Relaxed structures from a DFT study of interstitial O in a stack of monoclinic HfO2(010) between Mo(110) electrodes

They can include metastable forms and reference structures, such as a clean host or a free molecule. Learned potentials proposed many of the starting structures, and made any amorphous part.

A periodic cell (Hf56Mo75O113), relaxed in r2SCAN:
244
Lattice="10.59 0 0 -1.6816 10.0883 0 0.6864 0.2743 29.7696" pbc="T T T"
Mo 9.122 2.898 0.047
Mo 1.2 3.589 0.02
Mo 1.666 8.879 0.047
Mo 8.966 0.179 0.144
Mo 6.65 4.991 0.135
Mo 1.37 6.305 0.103
Mo 4.912 0.569 2.114
Mo 7.576 1.222 2.127
Mo 5.134 3.248 2.144
Mo 2.698 5.28 2.148
Mo 2.98 7.975 2.137
Mo 5.625 8.586 2.077
Mo -0.227 1.91 2.211
Mo 2.433 2.588 2.197
Mo 7.894 3.943 2.173
Mo -0.049 4.596 2.204
Mo 5.375 5.918 2.159
Mo 8.132 6.657 2.18
Mo 0.225 7.258 2.195
Mo 8.416 9.31 2.172
Mo 0.515 9.992 2.18
Mo 8.68 0.038 4.202
Mo 6.382 2.264 4.346
Mo 0.984 0.92 4.412
Mo 3.669 1.588 4.378
Mo 9.106 2.972 4.394
Mo 1.252 3.623 4.424
Mo 3.943 4.285 4.366
Mo 6.65 4.945 4.4
Mo 9.366 5.607 4.422
Mo 1.477 6.284 4.385
Mo 4.193 6.962 4.371
Mo 6.901 7.589 4.364
Mo -0.969 8.317 4.426
Mo 1.733 8.982 4.37
Mo 4.422 9.643 4.372
O 9.591 1.234 5.468
Mo 2.96 7.963 6.539
Mo 4.95 0.565 6.58
Mo 7.65 1.286 6.561
Mo 2.555 2.635 6.595
Mo 5.204 3.283 6.584
Mo 2.728 5.302 6.591
Mo 5.462 5.978 6.618
Mo 0.282 7.329 6.609
Mo 5.678 8.643 6.631
Mo 0.563 10.032 6.648
Mo 7.897 3.994 6.655
Mo 0.019 4.667 6.664
Mo 8.131 6.674 6.683
Mo 8.428 9.301 6.696
Mo -0.09 2.037 7.005
Mo 6.401 2.253 8.661
Mo 4.056 7.048 8.667
Mo 1.792 8.965 8.701
Mo 8.736 0.195 8.842
Mo 1.208 1.011 8.839
Mo 3.816 1.671 8.842
Mo 9.094 2.91 8.814
Mo 3.956 4.358 8.834
Mo 9.483 5.653 8.794
Mo -0.923 8.357 8.802
Mo 4.567 9.734 8.782
Mo 1.525 3.654 8.868
Mo 6.519 5.056 8.879
Mo 7.003 7.641 8.931
Mo 1.448 6.236 8.953
O 3.517 8.607 10.277
O 6.866 3.484 10.37
O 9.51 4.233 10.409
O 0.488 9.179 10.397
O 9.097 1.471 10.538
O 6.731 6.296 10.702
O 3.633 1.436 10.843
O 1.501 6.509 11
Hf 5.039 7.434 11.279
Hf 5.272 2.555 11.403
Hf 0.057 2.662 11.354
Hf -0.283 7.426 11.403
Hf 2.677 4.939 11.633
Hf 7.939 4.791 11.707
Hf 2.137 9.738 11.748
Hf 7.477 9.908 11.797
O 0.293 0.842 12.299
O 5.568 0.759 12.308
O 4.446 5.867 12.335
O 9.679 5.863 12.457
O 1.375 3.545 12.684
O 6.06 8.54 12.678
O 4.004 3.468 12.815
O 8.693 8.48 12.792
O 9.297 3.42 12.876
O 6.632 3.487 12.85
O 3.389 8.43 12.947
O 0.76 8.48 12.869
O 8.161 0.852 13.237
O 2.915 0.792 13.303
O 7.177 5.885 13.287
O 1.975 5.828 13.419
Hf 0.163 4.871 13.926
Hf 5.418 4.87 13.908
Hf 4.724 9.848 13.888
Hf -0.532 9.866 13.888
Hf 2.781 2.57 14.303
Hf 8.052 2.596 14.337
Hf 7.315 7.617 14.317
Hf 2.034 7.612 14.372
O 6.304 1.526 14.944
O 1.013 1.555 14.9
O 5.452 6.647 14.925
O 0.169 6.614 14.975
O 8.715 9.017 15.336
O 4.185 3.972 15.358
O 9.485 3.982 15.378
O 3.425 9.034 15.418
O 6.081 9.013 15.41
O 1.539 3.955 15.452
O 6.82 3.987 15.468
O 0.761 9.021 15.475
O 8.965 1.553 15.846
O 3.656 1.568 15.865
O 2.837 6.6 15.936
O 8.123 6.594 15.858
Hf 0.142 2.582 16.472
Hf 5.431 2.579 16.482
Hf -0.684 7.635 16.5
Hf 4.617 7.622 16.507
Hf 2.85 4.822 16.93
Hf 8.143 4.834 16.925
Hf 2.035 9.889 16.927
Hf 7.327 9.889 16.903
O 10.78 0.822 17.522
O 4.642 5.852 17.543
O 5.471 0.842 17.563
O 9.913 5.873 17.556
O 5.896 8.497 17.948
O 1.431 3.442 17.957
O 4.082 3.443 18.047
O 6.727 3.44 17.963
O 9.377 3.438 18.023
O 0.604 8.488 17.971
O 8.535 8.493 18.024
O 3.251 8.496 18.065
O 8.117 0.821 18.434
O 7.266 5.872 18.446
O 2.829 0.826 18.456
O 1.989 5.863 18.466
Hf 0.21 4.839 19.074
Hf 5.504 4.833 19.083
Hf -0.626 9.884 19.07
Hf 4.665 9.879 19.083
Hf 2.79 2.58 19.517
Hf 8.091 2.578 19.497
Hf 1.949 7.622 19.519
Hf 7.24 7.623 19.502
O 1.024 1.549 20.121
O 0.178 6.595 20.134
O 5.464 6.594 20.139
O 6.325 1.54 20.151
O 9.506 3.973 20.523
O 8.662 9.008 20.518
O 1.571 3.976 20.633
O 4.217 3.972 20.564
O 6.865 3.97 20.624
O 0.717 9.015 20.635
O 3.37 9.014 20.563
O 6.012 9.004 20.636
O 8.978 1.539 21.008
O 8.11 6.584 21.03
O 3.662 1.556 21.057
O 2.816 6.588 21.066
Hf 0.152 2.592 21.654
Hf 5.45 2.582 21.667
Hf -0.719 7.627 21.657
Hf 4.583 7.608 21.685
Hf 2.872 4.839 22.123
Hf 8.15 4.831 22.093
Hf 2.004 9.874 22.099
Hf 7.295 9.878 22.074
O 5.458 0.83 22.73
O 10.766 0.81 22.678
O 4.651 5.849 22.738
O 9.929 5.851 22.688
O 6.756 3.431 23.128
O 9.39 3.414 23.135
O 1.474 3.463 23.133
O 0.548 8.504 23.144
O 3.194 8.484 23.235
O 5.833 8.478 23.171
O 8.484 8.467 23.169
O 4.116 3.447 23.257
O 8.098 0.78 23.607
O 2.882 0.777 23.686
O 2.023 5.88 23.691
O 7.292 5.863 23.67
Hf 0.212 4.865 24.23
Hf -0.71 9.89 24.242
Hf 5.536 4.814 24.294
Hf 4.588 9.886 24.262
Hf 8.165 2.546 24.647
Hf 2.847 2.557 24.679
Hf 7.18 7.646 24.68
Hf 1.847 7.653 24.707
O 1.076 1.592 25.164
O 0.085 6.633 25.242
O 5.404 6.578 25.345
O 6.407 1.493 25.352
O 9.522 3.992 25.567
O 8.514 9.056 25.637
O 6.93 3.878 25.774
O 4.302 4.019 25.826
O 3.223 9.05 25.766
O 1.612 3.926 25.888
O 0.551 8.972 25.868
O 5.865 8.973 25.882
O 9.243 1.481 26.076
O 3.87 1.663 26.239
O 2.675 6.645 26.334
O 7.987 6.673 26.301
Hf 4.438 7.648 26.795
Hf 0.335 2.557 26.882
Hf 9.727 7.669 26.862
Hf 5.682 2.549 26.979
Hf 2.955 4.843 27.192
Hf 8.284 4.817 27.155
Hf 6.996 10.047 27.2
Hf 1.545 10.136 27.226
O 1.486 1.017 27.601
O 10.034 5.816 27.629
O 7.198 1.306 27.898
O 9.326 3.238 27.911
O 4.546 5.954 28.023
O 6.631 4.083 28.272
O 8.516 9.039 28.29
O 4.938 0.331 28.375
Mo 5.023 9.979 29.541
Mo 1.699 1.279 29.631
Mo 10.023 5.986 29.629
Mo 7.145 2.482 29.735
Mo 4.55 4.472 29.66
Mo 4.933 7.254 29.681
Mo 7.455 7.863 29.745
Mo -0.314 8.58 29.695
Mo 4.316 1.866 29.755
